Relaxed structures: P-62m Pd2Si(10-10) on Im-3m Cr(111)

2 cells of Pd2Si(10-10) on 3 of Cr(111), with [1-213] along [1-21]; the film is strained by +3.5% and −3.2% in the plane and +0.1% along its normal. The learned potential PET-MAD placed the film on the substrate, for up to three pairs of terminations. DFT then relaxed up to 6 Å on each side of the interface, with the rest of the substrate held and the rest of the film rigid, and the same atoms of each slab alone.

The interface (42 Cr, 36 Pd and 18 Si atoms), relaxed in r2SCAN+rVV10:
96
Lattice="0 7.2279 0 -6.2595 -3.6139 0 0 0 40.96" pbc="T T F"
Cr -4.173 -2.409 6.688
Cr -2.086 1.205 6.688
Cr 0 4.819 6.688
Cr -4.173 0 7.539
Cr 0 0 7.539
Cr -2.086 3.614 7.539
Cr -2.086 -1.205 8.391
Cr -4.173 2.409 8.391
Cr 0 2.409 8.391
Cr -4.173 -2.409 9.243
Cr -2.086 1.205 9.243
Cr 0 4.819 9.243
Cr -4.173 0 10.095
Cr 0 0 10.095
Cr -2.086 3.614 10.095
Cr -2.086 -1.205 10.947
Cr -4.173 2.409 10.947
Cr 0 2.409 10.947
Cr -4.173 -2.409 11.798
Cr -2.086 1.205 11.798
Cr 0 4.819 11.798
Cr -6.255 -3.609 12.648
Cr -4.174 0.007 12.644
Cr -2.087 3.621 12.645
Cr -6.257 -1.194 13.5
Cr -2.083 -1.194 13.502
Cr -4.172 2.419 13.5
Cr -4.169 -2.386 14.35
Cr -2.077 1.213 14.32
Cr -0.004 4.831 14.365
Cr -4.173 0.034 15.199
Cr -6.228 3.617 15.214
Cr -2.101 3.632 15.19
Cr -6.255 -1.17 16.034
Cr -4.194 2.437 16.048
Cr -2.067 6.024 16.049
Cr -2.03 1.223 16.757
Cr -4.148 -2.313 16.913
Cr -0.05 4.833 17.025
Cr -4.057 0.111 17.684
Cr -2.23 3.521 17.699
Cr -6.247 -3.592 17.772
Si -2.038 5.877 18.646
Pd -6.064 -1.038 18.778
Pd -2.172 0.962 19.248
Si -4.354 4.467 19.319
Pd -4.913 1.919 19.512
Pd -1.968 3.818 20.17
Pd -3.745 -0.681 20.752
Si -5.954 0.315 21.116
Pd -0.595 1.643 21.234
Si -3.139 1.879 21.257
Pd -0.915 6.007 21.448
Pd -4.314 3.937 21.619
Si -2.94 -1.67 22.961
Si -6.201 -3.32 23.146
Pd -5.269 -0.986 23.135
Pd -2.371 0.67 23.108
Pd -4.959 1.731 23.159
Pd -1.76 3.486 23.241
Pd -4.177 4.048 24.563
Pd -1.048 5.855 24.563
Si -6.145 0.227 24.972
Si -3.016 2.034 24.972
Pd -3.656 -0.466 25.296
Pd -0.526 1.341 25.296
Pd -5.223 2.25 26.494
Pd -2.093 4.056 26.494
Si -4.581 -2.482 26.818
Si -1.451 -0.675 26.818
Pd -5.743 -0.464 27.226
Pd -2.613 1.343 27.226
Pd -3.353 -1.007 28.696
Pd -0.223 0.8 28.696
Si -4.587 1.145 28.698
Si -1.457 2.952 28.698
Pd -3.847 3.469 28.698
Pd -0.717 5.276 28.698
Pd -5.747 -0.466 30.182
Pd -2.618 1.341 30.182
Si -4.574 -2.495 30.559
Si -1.444 -0.688 30.559
Pd -5.246 2.282 30.846
Pd -2.116 4.089 30.846
Pd -3.6 -0.573 32.037
Pd -0.47 1.234 32.037
Si -6.079 0.113 32.46
Si -2.95 1.92 32.46
Pd -4.138 3.975 32.809
Pd -1.008 5.782 32.809
Pd -4.829 1.558 33.913
Pd -1.699 3.365 33.913
Si -6.081 -3.5 34.213
Si -2.952 -1.693 34.213
Pd -5.304 -1.235 34.313
Pd -2.174 0.572 34.313

The strained slab of P-62m Pd2Si(10-10) alone (36 Pd and 18 Si atoms), relaxed in r2SCAN+rVV10:
54
Lattice="0 7.2279 0 -6.2595 -3.6139 0 0 0 28.8" pbc="T T F"
Pd -5.524 -0.306 6.751
Pd -2.768 1.289 6.752
Si -4.482 -2.39 7.206
Si -1.488 -0.656 7.207
Pd -5.334 2.537 7.37
Pd -2.05 4.096 7.46
Pd -0.456 1.331 8.538
Pd -3.558 -0.523 8.692
Si -6.108 0.224 8.891
Si -2.953 2.046 8.893
Pd -4.105 4.025 9.433
Pd -0.964 5.839 9.434
Si -6.109 -3.332 10.828
Pd -5.392 -1.009 10.804
Pd -2.22 0.822 10.805
Si -2.981 -1.523 10.867
Pd -4.857 1.727 10.932
Pd -1.737 3.55 10.968
Pd -4.145 4.109 12.305
Pd -1.015 5.916 12.305
Si -6.113 0.288 12.714
Si -2.983 2.095 12.714
Pd -3.623 -0.405 13.038
Pd -0.494 1.402 13.038
Pd -5.19 2.31 14.236
Pd -2.06 4.117 14.236
Si -4.549 -2.421 14.561
Si -1.419 -0.615 14.561
Pd -5.711 -0.403 14.968
Pd -2.581 1.404 14.968
Pd -3.32 -0.947 16.438
Pd -0.19 0.86 16.438
Si -4.554 1.206 16.44
Si -1.425 3.013 16.44
Pd -3.814 3.53 16.44
Pd -0.685 5.337 16.44
Pd -5.715 -0.405 17.925
Pd -2.585 1.402 17.925
Si -4.542 -2.434 18.301
Si -1.412 -0.627 18.301
Pd -5.214 2.343 18.588
Pd -2.084 4.15 18.588
Pd -3.567 -0.512 19.779
Pd -0.438 1.295 19.779
Si -6.047 0.173 20.202
Si -2.917 1.98 20.202
Pd -4.106 4.036 20.551
Pd -0.976 5.843 20.551
Pd -4.797 1.619 21.656
Pd -1.667 3.426 21.656
Si -6.049 -3.439 21.955
Si -2.919 -1.632 21.955
Pd -5.272 -1.175 22.055
Pd -2.142 0.632 22.055

The interface (42 Cr, 36 Pd and 18 Si atoms), relaxed in r2SCAN+rVV10:
96
Lattice="0 7.2279 0 -6.2595 -3.6139 0 0 0 40.96" pbc="T T F"
Cr -4.173 -2.409 6.613
Cr -2.086 1.205 6.613
Cr 0 4.819 6.613
Cr -4.173 0 7.465
Cr 0 0 7.465
Cr -2.086 3.614 7.465
Cr -2.086 -1.205 8.317
Cr -4.173 2.409 8.317
Cr 0 2.409 8.317
Cr -4.173 -2.409 9.169
Cr -2.086 1.205 9.169
Cr 0 4.819 9.169
Cr -4.173 0 10.021
Cr 0 0 10.021
Cr -2.086 3.614 10.021
Cr -2.086 -1.205 10.872
Cr -4.173 2.409 10.872
Cr 0 2.409 10.872
Cr -4.173 -2.409 11.724
Cr -2.086 1.205 11.724
Cr 0 4.819 11.724
Cr -4.172 0.002 12.575
Cr 0 0.001 12.578
Cr -2.087 3.616 12.564
Cr -6.258 -1.203 13.429
Cr -2.086 -1.199 13.433
Cr -4.176 2.411 13.418
Cr -4.178 -2.402 14.281
Cr -2.082 1.211 14.266
Cr -0.001 4.818 14.282
Cr -4.169 -0.001 15.147
Cr -2.087 3.629 15.093
Cr -0.007 0.002 15.16
Cr -4.192 2.415 15.909
Cr -6.25 -1.203 15.963
Cr -2.082 -1.193 15.985
Cr -2.085 1.254 16.798
Cr -4.204 -2.417 16.906
Cr -6.243 1.205 16.909
Cr -2.072 3.65 17.485
Cr -4.141 -0.07 17.689
Cr -0.117 0.048 17.78
Pd -4.161 2.423 18.469
Si -0.108 2.532 18.518
Pd -2.143 5.819 18.931
Si -2.201 0.929 19.225
Pd -4.69 -2.28 19.638
Pd -5.99 1.002 19.706
Pd -2.213 3.216 20.006
Pd -0.668 0.026 20.924
Si -4.549 2.982 21.03
Si -1.511 5.033 21.283
Pd -3.36 0.841 21.38
Pd -0.029 2.64 21.604
Pd -5.746 1.569 22.633
Pd -2.658 3.349 22.675
Si -4.534 -0.533 23.047
Si -1.419 1.261 22.99
Pd -5.215 -2.978 23.281
Pd -2.142 -1.137 23.305
Pd -3.662 1.531 24.56
Pd -0.532 3.338 24.56
Si -6.15 2.22 24.884
Si -3.02 4.027 24.884
Pd -4.182 -1.182 25.292
Pd -1.053 0.625 25.292
Si -6.156 -1.38 26.764
Si -3.026 0.427 26.764
Pd -5.416 0.944 26.764
Pd -2.286 2.751 26.764
Pd -4.922 3.695 26.762
Pd -1.792 5.502 26.762
Pd -4.182 -1.187 28.235
Pd -1.052 0.62 28.235
Si -6.149 2.219 28.643
Si -3.02 4.026 28.643
Pd -3.66 1.527 28.967
Pd -0.53 3.334 28.967
Pd -5.208 4.204 30.103
Pd -2.078 6.011 30.103
Si -4.6 -0.446 30.436
Si -1.471 1.361 30.436
Pd -5.755 1.537 30.897
Pd -2.625 3.344 30.897
Pd -3.87 -1.734 32.235
Pd -0.74 0.073 32.235
Pd -3.404 1.073 32.437
Pd -0.274 2.88 32.437
Si -4.62 3.184 32.406
Si -1.49 4.991 32.406
Pd -5.816 1.64 33.865
Pd -2.686 3.447 33.865
Si -4.635 -0.407 34.121
Si -1.506 1.4 34.121
Pd -5.429 -2.651 34.34
Pd -2.299 -0.844 34.34

The strained slab of P-62m Pd2Si(10-10) alone (36 Pd and 18 Si atoms), relaxed in r2SCAN+rVV10:
54
Lattice="0 7.2279 0 -6.2595 -3.6139 0 0 0 28.8" pbc="T T F"
Pd -5.444 -2.657 6.816
Pd -2.314 -0.85 6.816
Si -4.657 -0.407 7.048
Si -1.528 1.4 7.048
Pd -5.824 1.627 7.28
Pd -2.695 3.433 7.28
Pd -3.409 1.055 8.705
Pd -0.28 2.862 8.702
Si -4.632 3.172 8.73
Si -1.502 4.98 8.729
Pd -3.883 -1.738 8.923
Pd -0.752 0.069 8.923
Pd -5.756 1.504 10.247
Pd -2.625 3.312 10.247
Si -4.609 -0.474 10.734
Si -1.479 1.333 10.734
Pd -5.203 4.164 11.047
Pd -2.075 5.973 11.046
Pd -3.668 1.508 12.196
Pd -0.538 3.315 12.196
Si -6.156 2.197 12.52
Si -3.027 4.004 12.52
Pd -4.189 -1.206 12.928
Pd -1.059 0.601 12.928
Si -6.162 -1.403 14.399
Si -3.032 0.404 14.399
Pd -5.422 0.921 14.399
Pd -2.292 2.728 14.399
Pd -4.928 3.672 14.397
Pd -1.798 5.479 14.397
Pd -4.188 -1.211 15.87
Pd -1.058 0.596 15.87
Si -6.156 2.196 16.279
Si -3.026 4.003 16.279
Pd -3.666 1.503 16.603
Pd -0.537 3.31 16.603
Pd -5.214 4.181 17.738
Pd -2.084 5.988 17.738
Si -4.607 -0.469 18.072
Si -1.477 1.338 18.072
Pd -5.761 1.513 18.532
Pd -2.632 3.32 18.532
Pd -3.876 -1.757 19.87
Pd -0.746 0.05 19.87
Si -4.627 3.161 20.041
Si -1.497 4.968 20.041
Pd -3.41 1.05 20.073
Pd -0.28 2.857 20.073
Pd -5.822 1.617 21.501
Pd -2.692 3.424 21.501
Si -4.642 -0.431 21.757
Si -1.512 1.376 21.757
Pd -5.435 -2.675 21.975
Pd -2.305 -0.868 21.975

The interface (42 Cr, 36 Pd and 18 Si atoms), relaxed in r2SCAN+rVV10:
96
Lattice="0 7.2279 0 -6.2595 -3.6139 0 0 0 40.96" pbc="T T F"
Cr -4.173 -2.409 6.562
Cr -2.086 1.205 6.562
Cr 0 4.819 6.562
Cr -4.173 0 7.414
Cr 0 0 7.414
Cr -2.086 3.614 7.414
Cr -2.086 -1.205 8.266
Cr -4.173 2.409 8.266
Cr 0 2.409 8.266
Cr -4.173 -2.409 9.118
Cr -2.086 1.205 9.118
Cr 0 4.819 9.118
Cr -4.173 0 9.97
Cr 0 0 9.97
Cr -2.086 3.614 9.97
Cr -2.086 -1.205 10.821
Cr -4.173 2.409 10.821
Cr 0 2.409 10.821
Cr -4.173 -2.409 11.673
Cr -2.086 1.205 11.673
Cr 0 4.819 11.673
Cr -4.172 0.001 12.526
Cr 0 0.002 12.526
Cr -2.087 3.615 12.515
Cr -6.256 -1.205 13.377
Cr -2.086 -1.2 13.373
Cr -4.175 2.41 13.377
Cr -4.179 -2.407 14.23
Cr -6.252 1.205 14.216
Cr -2.083 1.213 14.24
Cr -2.086 3.618 15.034
Cr -4.162 0.004 15.094
Cr -0.004 0.007 15.096
Cr -6.247 -1.21 15.918
Cr -2.09 -1.181 15.889
Cr -4.175 2.414 15.911
Cr -4.19 -2.401 16.84
Cr -6.251 1.204 16.755
Cr -2.067 1.224 16.913
Cr -2.054 3.659 17.377
Cr -4.191 0.038 17.601
Cr -6.246 3.592 17.625
Si -3.929 2.446 18.465
Si -0.003 2.492 18.477
Pd -2.128 5.988 18.58
Pd -5.858 1.412 19.337
Pd -4.616 -2.651 19.566
Pd -1.949 3.49 19.795
Pd -1.182 0.973 20.076
Pd -3.848 -0.112 20.448
Si -6.043 3.055 21.077
Si -2.821 5.184 21.119
Pd -3.677 2.348 21.426
Pd -0.135 3.876 21.752
Pd -5.114 -2.187 22.451
Pd -1.925 -0.283 22.567
Si -1.377 2.091 22.684
Si -4.303 0.414 22.835
Pd -2.489 4.188 23.242
Pd -5.619 2.399 23.331
Pd -3.714 -0.9 24.726
Pd -0.584 0.907 24.726
Pd -3.219 1.851 24.724
Pd -0.09 3.658 24.724
Si -4.454 4.003 24.726
Si -1.324 5.81 24.726
Pd -5.609 2.389 26.197
Pd -2.479 4.196 26.197
Si -4.447 0.374 26.606
Si -1.317 2.182 26.606
Pd -5.088 -2.125 26.93
Pd -1.958 -0.318 26.93
Pd -3.525 2.397 28.128
Pd -0.395 4.204 28.128
Si -6.013 3.086 28.452
Si -2.883 4.893 28.452
Pd -4.045 -0.316 28.859
Pd -0.915 1.49 28.859
Pd -4.77 -2.68 30.254
Pd -1.64 -0.873 30.254
Si -6.02 -0.509 30.302
Si -2.89 1.298 30.302
Pd -5.277 1.815 30.352
Pd -2.147 3.622 30.352
Pd -4.02 -0.362 31.719
Pd -0.89 1.444 31.719
Si -6.003 3.068 32.242
Si -2.873 4.875 32.242
Pd -3.485 2.326 32.55
Pd -0.355 4.133 32.55
Pd -5.183 -1.964 33.695
Pd -2.053 -0.157 33.695
Si -4.465 0.407 33.961
Si -1.335 2.214 33.961
Pd -5.64 2.446 34.403
Pd -2.51 4.253 34.403

The strained slab of P-62m Pd2Si(10-10) alone (36 Pd and 18 Si atoms), relaxed in r2SCAN+rVV10:
54
Lattice="0 7.2279 0 -6.2595 -3.6139 0 0 0 28.8" pbc="T T F"
Pd -5.157 1.654 6.719
Pd -2.027 3.46 6.719
Si -5.923 -0.628 6.857
Si -2.793 1.179 6.857
Pd -4.686 4.454 7.161
Pd -1.556 6.261 7.161
Pd -3.992 -0.36 8.25
Pd -0.862 1.446 8.25
Si -5.924 2.985 8.597
Si -2.795 4.792 8.597
Pd -3.445 2.307 8.999
Pd -0.315 4.114 8.999
Pd -5.087 -2.078 10.205
Pd -1.957 -0.271 10.205
Si -4.422 0.387 10.504
Si -1.292 2.194 10.504
Pd -5.59 2.413 10.88
Pd -2.46 4.22 10.88
Pd -3.694 -0.878 12.368
Pd -0.564 0.929 12.368
Pd -3.2 1.874 12.366
Pd -0.07 3.68 12.366
Si -4.434 4.026 12.368
Si -1.304 5.833 12.368
Pd -5.59 2.412 13.839
Pd -2.46 4.219 13.839
Si -4.428 0.397 14.247
Si -1.298 2.204 14.247
Pd -5.068 -2.102 14.572
Pd -1.938 -0.295 14.572
Pd -3.505 2.42 15.77
Pd -0.375 4.227 15.77
Si -5.993 3.109 16.094
Si -2.863 4.916 16.094
Pd -4.025 -0.294 16.501
Pd -0.896 1.513 16.501
Pd -4.75 -2.658 17.896
Pd -1.621 -0.851 17.896
Si -6 -0.486 17.944
Si -2.87 1.321 17.944
Pd -5.257 1.838 17.994
Pd -2.128 3.645 17.994
Pd -4 -0.34 19.361
Pd -0.871 1.467 19.361
Si -5.983 3.091 19.884
Si -2.853 4.898 19.884
Pd -3.465 2.348 20.192
Pd -0.336 4.155 20.192
Pd -5.163 -1.942 21.337
Pd -2.033 -0.135 21.337
Si -4.445 0.43 21.603
Si -1.315 2.237 21.603
Pd -5.62 2.468 22.045
Pd -2.491 4.275 22.045
